Relaxed structures: P63/mmc BN(0001) on P-4m2 AlInAs2(100) [zincblende (110)]

14 cells of BN(0001) on 3 of AlInAs2(100), with [1-100] along [010]; the film is strained by +1.0% and −4.5% in the plane and −0.6% along its normal. The learned potential PET-MAD placed the film on the substrate, for up to three pairs of terminations. DFT then relaxed up to 6 Å on each side of the interface, with the rest of the substrate held and the rest of the film rigid, and the same atoms of each slab alone.

The interface (18 Al, 36 As, 84 B, 18 In and 84 N atoms), relaxed in r2SCAN+rVV10:
240
Lattice="4.1398 0 0 0 17.6946 0 0 0 56" pbc="T T F"
As 4.136 1.471 6.501
As 4.136 7.369 6.501
As 4.136 13.268 6.501
Al 2.066 2.555 7.244
Al 2.066 8.454 7.244
Al 2.066 14.352 7.244
In 0.002 0.035 8.733
In 0.002 5.933 8.733
In 0.002 11.831 8.733
As 2.07 4.321 8.912
As 2.07 10.22 8.912
As 2.07 16.118 8.912
As 0 1.577 10.899
As 0 7.475 10.899
As 0 13.373 10.899
Al 2.07 2.933 10.954
Al 2.07 8.831 10.954
Al 2.07 14.729 10.954
In 0 0 12.997
As 2.07 4.297 12.997
In 0 5.898 12.997
As 2.07 10.195 12.997
In 0 11.796 12.997
As 2.07 16.094 12.997
As 0 1.601 15.067
Al 2.07 2.949 15.067
As 0 7.499 15.067
Al 2.07 8.847 15.067
As 0 13.397 15.067
Al 2.07 14.745 15.067
In 0 0 17.137
As 2.07 4.297 17.137
In 0 5.898 17.137
As 2.07 10.195 17.137
In 0 11.796 17.137
As 2.07 16.094 17.137
As 0 1.601 19.206
Al 2.07 2.949 19.206
As 0 7.499 19.206
Al 2.07 8.847 19.206
As 0 13.397 19.206
Al 2.07 14.745 19.206
In 0 0 21.276
As 2.07 4.297 21.276
In 0 5.898 21.276
As 2.07 10.195 21.276
In 0 11.796 21.276
As 2.07 16.094 21.276
As 0 1.601 23.346
Al 2.07 2.949 23.346
As 0 7.499 23.346
Al 2.07 8.847 23.346
As 0 13.397 23.346
Al 2.07 14.745 23.346
In 4.134 0.002 25.417
As 2.066 4.278 25.427
In 4.136 5.892 25.411
As 2.065 10.184 25.419
In 4.135 11.794 25.413
As 2.063 16.08 25.425
As 4.13 1.614 27.518
As 4.133 7.512 27.504
Al 2.063 8.879 27.537
As 4.13 13.399 27.513
Al 2.061 14.766 27.544
Al 2.061 2.981 27.552
In 4.135 5.508 29.138
In 4.131 17.29 29.145
In 4.125 11.393 29.15
As 2.066 4.106 29.734
As 2.054 9.98 29.732
As 2.062 15.878 29.738
N 3.948 6.921 33.007
B 3.276 8.188 33.037
N 3.947 9.451 33.043
N 3.949 11.978 32.998
B 3.278 13.245 33.029
N 3.948 14.507 33.05
N 1.878 0.6 33.08
B 3.277 0.605 33.067
B 1.208 1.865 33.09
N 3.948 1.868 33.055
N 1.878 3.127 33.133
B 3.276 3.13 33.084
B 1.208 4.391 33.094
N 3.947 4.393 33.07
N 1.877 5.657 33.085
B 3.276 5.656 33.058
B 1.209 6.921 33.051
N 1.877 8.185 33.069
B 1.207 9.45 33.067
N 1.878 10.715 33.104
B 3.276 10.713 33.05
B 1.211 11.979 33.052
N 1.879 13.243 33.051
B 1.208 14.508 33.079
N 1.88 15.769 33.144
B 3.278 15.77 33.084
B 1.209 17.03 33.093
N 3.949 17.035 33.055
B 1.98 5.66 36.347
N 3.38 5.66 36.343
N 1.31 6.923 36.342
B 4.05 6.924 36.342
B 1.979 8.187 36.341
N 3.379 8.188 36.337
N 1.308 9.45 36.341
B 4.048 9.452 36.34
B 1.978 10.715 36.341
N 3.378 10.715 36.338
N 1.306 11.979 36.342
B 4.045 11.98 36.344
B 1.976 13.243 36.348
N 3.376 13.243 36.342
B 1.978 0.604 36.357
N 3.378 0.606 36.354
N 1.308 1.868 36.357
B 4.048 1.869 36.356
B 1.981 3.132 36.353
N 3.38 3.133 36.353
N 1.31 4.396 36.352
B 4.051 4.396 36.35
N 1.306 14.507 36.352
B 4.046 14.507 36.351
B 1.976 15.771 36.354
N 3.377 15.772 36.353
N 1.308 17.035 36.358
B 4.048 17.036 36.357
N 1.86 0.601 39.612
B 3.26 0.601 39.612
B 1.19 1.865 39.612
N 3.93 1.864 39.612
N 1.86 3.128 39.612
B 3.26 3.128 39.612
B 1.19 4.392 39.612
N 3.93 4.392 39.612
N 1.86 5.656 39.612
B 3.26 5.656 39.612
B 1.19 6.92 39.612
N 3.93 6.92 39.612
N 1.86 8.184 39.612
B 3.26 8.184 39.612
B 1.19 9.448 39.612
N 3.93 9.448 39.612
N 1.86 10.712 39.612
B 3.26 10.712 39.612
B 1.19 11.976 39.612
N 3.93 11.976 39.612
N 1.86 13.239 39.612
B 3.26 13.24 39.612
B 1.19 14.504 39.612
N 3.93 14.503 39.612
N 1.86 15.767 39.612
B 3.26 15.767 39.612
B 1.19 17.031 39.612
N 3.93 17.031 39.612
B 1.863 0.602 42.828
N 3.262 0.602 42.829
N 1.192 1.865 42.829
B 3.932 1.866 42.828
B 1.863 3.129 42.828
N 3.262 3.129 42.829
N 1.192 4.393 42.829
B 3.932 4.393 42.828
B 1.863 5.657 42.828
N 3.262 5.657 42.829
N 1.192 6.921 42.829
B 3.932 6.921 42.828
B 1.863 8.185 42.828
N 3.262 8.185 42.829
N 1.192 9.449 42.829
B 3.932 9.449 42.828
B 1.863 10.713 42.828
N 3.262 10.713 42.829
N 1.192 11.977 42.829
B 3.932 11.977 42.828
B 1.863 13.241 42.828
N 3.262 13.241 42.829
N 1.192 14.504 42.829
B 3.932 14.505 42.828
B 1.863 15.768 42.828
N 3.262 15.768 42.829
N 1.192 17.032 42.829
B 3.932 17.032 42.828
N 1.825 0.587 46.129
B 3.225 0.587 46.129
B 1.155 1.851 46.129
N 3.895 1.85 46.129
N 1.825 3.114 46.129
B 3.225 3.115 46.129
B 1.155 4.378 46.129
N 3.895 4.378 46.129
N 1.825 5.642 46.129
B 3.225 5.642 46.129
B 1.155 6.906 46.129
N 3.895 6.906 46.129
N 1.825 8.17 46.129
B 3.225 8.17 46.129
B 1.155 9.434 46.129
N 3.895 9.434 46.129
N 1.825 10.698 46.129
B 3.225 10.698 46.129
B 1.155 11.962 46.129
N 3.895 11.962 46.129
N 1.825 13.226 46.129
B 3.225 13.226 46.129
B 1.155 14.49 46.129
N 3.895 14.489 46.129
N 1.825 15.753 46.129
B 3.225 15.753 46.129
B 1.155 17.017 46.129
N 3.895 17.017 46.129
B 1.896 0.595 49.441
N 3.295 0.595 49.438
N 1.225 1.859 49.438
B 3.966 1.859 49.441
B 1.896 3.123 49.441
N 3.295 3.123 49.438
N 1.225 4.387 49.438
B 3.966 4.387 49.441
B 1.896 5.651 49.441
N 3.295 5.651 49.438
N 1.225 6.915 49.438
B 3.966 6.915 49.441
B 1.896 8.179 49.441
N 3.295 8.179 49.438
N 1.225 9.443 49.438
B 3.966 9.443 49.441
B 1.896 10.707 49.441
N 3.295 10.706 49.438
N 1.225 11.97 49.438
B 3.966 11.97 49.441
B 1.896 13.234 49.441
N 3.295 13.234 49.438
N 1.225 14.498 49.438
B 3.966 14.498 49.441
B 1.896 15.762 49.441
N 3.295 15.762 49.438
N 1.225 17.026 49.438
B 3.966 17.026 49.441

The strained slab of P63/mmc BN(0001) alone (84 B and 84 N atoms), relaxed in r2SCAN+rVV10:
168
Lattice="4.1398 0 0 0 17.6946 0 0 0 30.24" pbc="T T F"
N 2.013 0.572 6.902
B 3.413 0.573 6.899
B 1.343 1.836 6.899
N 4.083 1.836 6.902
N 2.013 3.1 6.902
B 3.413 3.1 6.899
B 1.343 4.364 6.899
N 4.083 4.364 6.902
N 2.013 5.628 6.902
B 3.413 5.628 6.899
B 1.343 6.892 6.899
N 4.083 6.892 6.902
N 2.013 8.156 6.902
B 3.413 8.156 6.899
B 1.343 9.42 6.899
N 4.083 9.42 6.902
N 2.014 10.683 6.902
B 3.413 10.684 6.899
B 1.344 11.947 6.899
N 4.084 11.947 6.902
N 2.014 13.212 6.902
B 3.413 13.211 6.899
B 1.343 14.475 6.899
N 4.083 14.475 6.902
N 2.013 15.739 6.902
B 3.413 15.739 6.9
B 1.343 17.003 6.899
N 4.083 17.003 6.902
B 2.058 0.604 10.206
N 3.458 0.604 10.205
N 1.388 1.868 10.206
B 4.128 1.868 10.206
B 2.058 3.132 10.206
N 3.458 3.132 10.206
N 1.388 4.396 10.205
B 4.128 4.396 10.206
B 2.058 5.66 10.206
N 3.458 5.66 10.205
N 1.389 6.924 10.205
B 4.129 6.924 10.206
B 2.058 8.188 10.207
N 3.458 8.187 10.205
N 1.388 9.451 10.206
B 4.128 9.452 10.206
B 2.058 10.715 10.206
N 3.458 10.715 10.205
N 1.388 11.979 10.205
B 4.128 11.979 10.206
B 2.058 13.243 10.206
N 3.458 13.243 10.205
N 1.388 14.507 10.205
B 4.128 14.507 10.207
B 2.058 15.771 10.206
N 3.458 15.771 10.205
N 1.388 17.035 10.205
B 4.128 17.035 10.206
N 2.022 0.607 13.512
B 3.422 0.607 13.512
B 1.352 1.871 13.512
N 4.092 1.871 13.512
N 2.022 3.135 13.512
B 3.422 3.135 13.512
B 1.352 4.399 13.512
N 4.092 4.399 13.512
N 2.022 5.662 13.512
B 3.422 5.663 13.512
B 1.352 6.926 13.512
N 4.092 6.926 13.512
N 2.022 8.19 13.512
B 3.422 8.19 13.512
B 1.352 9.454 13.512
N 4.092 9.454 13.512
N 2.022 10.718 13.512
B 3.422 10.718 13.512
B 1.352 11.982 13.512
N 4.092 11.982 13.512
N 2.022 13.246 13.512
B 3.422 13.246 13.512
B 1.352 14.51 13.512
N 4.092 14.51 13.512
N 2.022 15.774 13.512
B 3.422 15.774 13.512
B 1.352 17.038 13.512
N 4.092 17.038 13.512
B 2.025 0.608 16.729
N 3.425 0.608 16.729
N 1.355 1.872 16.729
B 4.095 1.872 16.729
B 2.025 3.136 16.729
N 3.425 3.136 16.729
N 1.355 4.399 16.729
B 4.095 4.4 16.729
B 2.025 5.664 16.729
N 3.425 5.663 16.729
N 1.355 6.927 16.729
B 4.095 6.928 16.729
B 2.025 8.191 16.729
N 3.425 8.191 16.729
N 1.355 9.455 16.729
B 4.095 9.455 16.729
B 2.025 10.719 16.729
N 3.425 10.719 16.729
N 1.355 11.983 16.729
B 4.095 11.983 16.729
B 2.025 13.247 16.729
N 3.425 13.247 16.729
N 1.355 14.511 16.729
B 4.095 14.511 16.729
B 2.025 15.775 16.729
N 3.425 15.775 16.729
N 1.355 17.038 16.729
B 4.095 17.039 16.729
N 1.988 0.593 20.03
B 3.388 0.593 20.03
B 1.318 1.857 20.03
N 4.057 1.857 20.03
N 1.988 3.121 20.03
B 3.388 3.121 20.03
B 1.318 4.385 20.03
N 4.057 4.385 20.03
N 1.988 5.649 20.03
B 3.388 5.649 20.03
B 1.318 6.912 20.03
N 4.057 6.912 20.03
N 1.988 8.176 20.03
B 3.388 8.176 20.03
B 1.318 9.44 20.03
N 4.057 9.44 20.03
N 1.988 10.704 20.03
B 3.388 10.704 20.03
B 1.318 11.968 20.03
N 4.057 11.968 20.03
N 1.988 13.232 20.03
B 3.388 13.232 20.03
B 1.318 14.496 20.03
N 4.057 14.496 20.03
N 1.988 15.76 20.03
B 3.388 15.76 20.03
B 1.318 17.024 20.03
N 4.057 17.024 20.03
B 2.058 0.602 23.341
N 3.458 0.602 23.339
N 1.388 1.865 23.339
B 4.128 1.865 23.341
B 2.058 3.129 23.341
N 3.458 3.129 23.339
N 1.388 4.393 23.339
B 4.128 4.393 23.341
B 2.058 5.657 23.341
N 3.458 5.657 23.339
N 1.388 6.921 23.339
B 4.128 6.921 23.341
B 2.058 8.185 23.341
N 3.458 8.185 23.339
N 1.388 9.449 23.339
B 4.128 9.449 23.341
B 2.058 10.713 23.341
N 3.458 10.713 23.339
N 1.388 11.977 23.339
B 4.128 11.977 23.341
B 2.058 13.241 23.341
N 3.458 13.241 23.339
N 1.388 14.504 23.339
B 4.128 14.505 23.341
B 2.058 15.768 23.341
N 3.458 15.768 23.339
N 1.388 17.032 23.339
B 4.128 17.032 23.341

The interface (18 Al, 36 As, 84 B, 18 In and 84 N atoms), relaxed in r2SCAN+rVV10:
240
Lattice="4.1398 0 0 0 17.6946 0 0 0 57.6" pbc="T T F"
As 2.068 4.077 7.266
As 2.068 9.975 7.266
As 2.068 15.873 7.266
In 4.138 5.458 7.921
In 4.138 11.357 7.921
In 4.138 17.255 7.921
Al 2.072 2.947 9.448
Al 2.072 8.846 9.448
Al 2.072 14.744 9.448
As 0.001 1.599 9.512
As 0.001 7.498 9.512
As 0.001 13.396 9.512
As 2.074 4.267 11.57
In 0.004 5.884 11.608
As 2.074 10.165 11.57
In 0.004 11.782 11.608
As 2.074 16.063 11.57
In 0.004 17.68 11.608
As 0 1.601 13.653
Al 2.07 2.949 13.653
As 0 7.499 13.653
Al 2.07 8.847 13.653
As 0 13.397 13.653
Al 2.07 14.745 13.653
In 0 0 15.723
As 2.07 4.297 15.723
In 0 5.898 15.723
As 2.07 10.195 15.723
In 0 11.796 15.723
As 2.07 16.094 15.723
As 0 1.601 17.793
Al 2.07 2.949 17.793
As 0 7.499 17.793
Al 2.07 8.847 17.793
As 0 13.397 17.793
Al 2.07 14.745 17.793
In 0 0 19.863
As 2.07 4.297 19.863
In 0 5.898 19.863
As 2.07 10.195 19.863
In 0 11.796 19.863
As 2.07 16.094 19.863
As 0 1.601 21.933
Al 2.07 2.949 21.933
As 0 7.499 21.933
Al 2.07 8.847 21.933
As 0 13.397 21.933
Al 2.07 14.745 21.933
In 0 0 24.003
As 2.07 4.297 24.003
In 0 5.898 24.003
As 2.07 10.195 24.003
In 0 11.796 24.003
As 2.07 16.094 24.003
Al 2.074 8.836 26.049
As 0.006 1.569 26.112
Al 2.076 2.939 26.051
As 0.005 7.47 26.108
As 0.003 13.367 26.11
Al 2.074 14.736 26.053
As 2.081 4.333 28.101
As 2.073 10.225 28.103
As 2.079 16.122 28.111
In 0.009 0.036 28.285
In 0.011 5.939 28.278
In 0.003 11.831 28.275
Al 2.087 2.559 29.767
Al 2.071 8.449 29.769
Al 2.07 14.336 29.771
As 0.017 1.472 30.517
As 0.002 7.361 30.517
As 0.001 13.245 30.517
N 1.7 4.431 33.847
N 1.698 9.488 33.848
B 1.029 0.64 33.923
N 1.701 1.903 33.9
B 3.101 1.903 33.923
B 1.03 3.166 33.885
N 3.77 3.169 33.897
B 3.1 4.433 33.88
B 1.029 5.697 33.87
N 3.77 5.696 33.897
N 1.698 6.962 33.874
B 3.098 6.959 33.892
B 1.026 8.223 33.88
N 3.766 8.226 33.911
B 3.099 9.491 33.884
B 1.03 10.755 33.875
N 3.77 10.754 33.89
N 1.7 12.017 33.894
B 3.1 12.019 33.916
B 1.028 13.279 33.922
N 1.699 14.544 33.897
B 3.099 14.543 33.931
B 1.029 15.808 33.907
N 3.77 15.807 33.918
N 1.7 17.071 33.902
B 3.1 17.073 33.928
N 3.77 0.64 33.967
N 3.77 13.281 33.969
N 1.121 0.678 37.199
B 3.861 0.681 37.2
B 1.789 1.943 37.195
N 3.189 1.944 37.196
N 1.12 3.207 37.188
B 3.86 3.207 37.19
B 1.79 4.471 37.186
N 3.19 4.471 37.185
N 1.12 5.734 37.181
B 3.86 5.735 37.183
B 1.789 6.998 37.183
N 3.189 6.999 37.183
N 1.119 8.262 37.181
B 3.859 8.263 37.183
B 1.788 9.526 37.187
N 3.188 9.527 37.185
N 1.119 10.791 37.189
B 3.859 10.791 37.191
B 1.79 12.055 37.196
N 3.19 12.055 37.197
N 1.12 13.318 37.199
B 3.86 13.319 37.2
B 1.79 14.582 37.204
N 3.189 14.583 37.203
N 1.12 15.847 37.201
B 3.86 15.847 37.204
B 1.791 17.11 37.203
N 3.191 17.111 37.203
B 1 0.682 40.445
N 3.74 0.682 40.445
N 1.67 1.946 40.445
B 3.07 1.946 40.445
B 1 3.21 40.445
N 3.74 3.21 40.445
N 1.67 4.474 40.445
B 3.07 4.474 40.445
B 1 5.738 40.445
N 3.74 5.738 40.445
N 1.67 7.001 40.445
B 3.07 7.002 40.445
B 1 8.266 40.445
N 3.74 8.265 40.445
N 1.67 9.529 40.445
B 3.07 9.53 40.445
B 1 10.793 40.445
N 3.74 10.793 40.445
N 1.67 12.057 40.445
B 3.07 12.057 40.445
B 1 13.321 40.445
N 3.74 13.321 40.445
N 1.67 14.585 40.445
B 3.07 14.585 40.445
B 1 15.849 40.445
N 3.74 15.849 40.445
N 1.67 17.113 40.445
B 3.07 17.113 40.445
N 1.002 0.683 43.662
B 3.742 0.683 43.662
B 1.672 1.947 43.662
N 3.072 1.947 43.662
N 1.002 3.211 43.662
B 3.742 3.211 43.662
B 1.672 4.475 43.662
N 3.072 4.475 43.662
N 1.002 5.739 43.662
B 3.742 5.739 43.662
B 1.672 7.003 43.662
N 3.072 7.002 43.662
N 1.002 8.266 43.662
B 3.742 8.267 43.662
B 1.672 9.53 43.662
N 3.072 9.53 43.662
N 1.002 10.794 43.662
B 3.742 10.794 43.662
B 1.672 12.058 43.662
N 3.072 12.058 43.662
N 1.002 13.322 43.662
B 3.742 13.322 43.662
B 1.672 14.586 43.662
N 3.072 14.586 43.662
N 1.002 15.85 43.662
B 3.742 15.85 43.662
B 1.672 17.114 43.662
N 3.072 17.114 43.662
B 0.965 0.668 46.963
N 3.705 0.668 46.963
N 1.635 1.932 46.963
B 3.035 1.932 46.963
B 0.965 3.196 46.963
N 3.705 3.196 46.963
N 1.635 4.46 46.963
B 3.035 4.46 46.963
B 0.965 5.724 46.963
N 3.705 5.724 46.963
N 1.635 6.988 46.963
B 3.035 6.988 46.963
B 0.965 8.252 46.963
N 3.705 8.252 46.963
N 1.635 9.515 46.963
B 3.035 9.515 46.963
B 0.965 10.779 46.963
N 3.705 10.779 46.963
N 1.635 12.043 46.963
B 3.035 12.043 46.963
B 0.965 13.307 46.963
N 3.705 13.307 46.963
N 1.635 14.571 46.963
B 3.035 14.571 46.963
B 0.965 15.835 46.963
N 3.705 15.835 46.963
N 1.635 17.099 46.963
B 3.035 17.099 46.963
N 1.035 0.677 50.272
B 3.775 0.677 50.274
B 1.706 1.941 50.274
N 3.105 1.94 50.272
N 1.035 3.204 50.272
B 3.775 3.205 50.274
B 1.706 4.468 50.274
N 3.105 4.468 50.272
N 1.035 5.732 50.272
B 3.775 5.732 50.274
B 1.706 6.996 50.274
N 3.105 6.996 50.272
N 1.035 8.26 50.272
B 3.775 8.26 50.274
B 1.706 9.524 50.274
N 3.105 9.524 50.272
N 1.035 10.788 50.272
B 3.775 10.788 50.274
B 1.706 12.052 50.274
N 3.105 12.052 50.272
N 1.035 13.316 50.272
B 3.775 13.316 50.274
B 1.706 14.58 50.274
N 3.105 14.579 50.272
N 1.035 15.843 50.272
B 3.775 15.844 50.274
B 1.706 17.108 50.274
N 3.105 17.107 50.272
